Relaxed surfaces of LiReN2 (P63/mmc)

Miller indices refer to the conventional cell with roughly a = 2.8 Å, c = 10.4 Å. A slab's termination, or an adsorbate's site, needn't be the most stable one. Unless it was free, the lattice is the bulk crystal's, which may come from another functional.

A (0001) slab (4 Li, 8 N and 4 Re atoms), relaxed in r2SCAN:
16
Lattice="2.8075 0 0 0 4.8628 0 0 0 25.242" pbc="T T F"
Li 0 0.016 7.634
N 0 1.612 8.704
N 1.404 4.064 8.67
Re 0 3.234 9.914
Re 1.404 0.817 9.967
N 0 1.635 11.213
N 1.404 4.038 11.185
Li 1.404 2.441 12.62
Li 0 4.853 12.622
N 1.404 0.796 14.029
N 0 3.256 14.057
Re 0 1.614 15.274
Re 1.404 4.06 15.328
N 1.404 0.819 16.538
N 0 3.23 16.572
Li 1.404 2.416 17.608

A (0001) slab (2 Li, 4 N and 2 Re atoms), relaxed in r2SCAN with the first 4 atoms held:
8
Lattice="2.8075 0 0 -1.4038 2.4314 0 0 0 23.8191" pbc="T T F"
N 1.404 0.81 9.775
Li 0 0 11.198
N 0 1.621 12.621
Re 1.404 0.81 13.879
N 1.404 0.81 7.332
Re 0 1.621 8.499
N 0 1.621 15.149
Li 0 0 16.323
